Relaxed crystal structures

MgHg2Te3 (P3m1), relaxed in r2SCAN+rVV10:
{"group": "P3m1", "cell": {"a": 4.604, "c": 11.202}, "sites": [["Mg", "1a", 0, 0, 0], ["Te", "1a", 0, 0, 0.2497], ["Hg", "1b", "1/3", "2/3", 0.3347], ["Te", "1b", "1/3", "2/3", 0.5866], ["Hg", "1c", "2/3", "1/3", 0.671], ["Te", "1c", "2/3", "1/3", 0.9251]]}
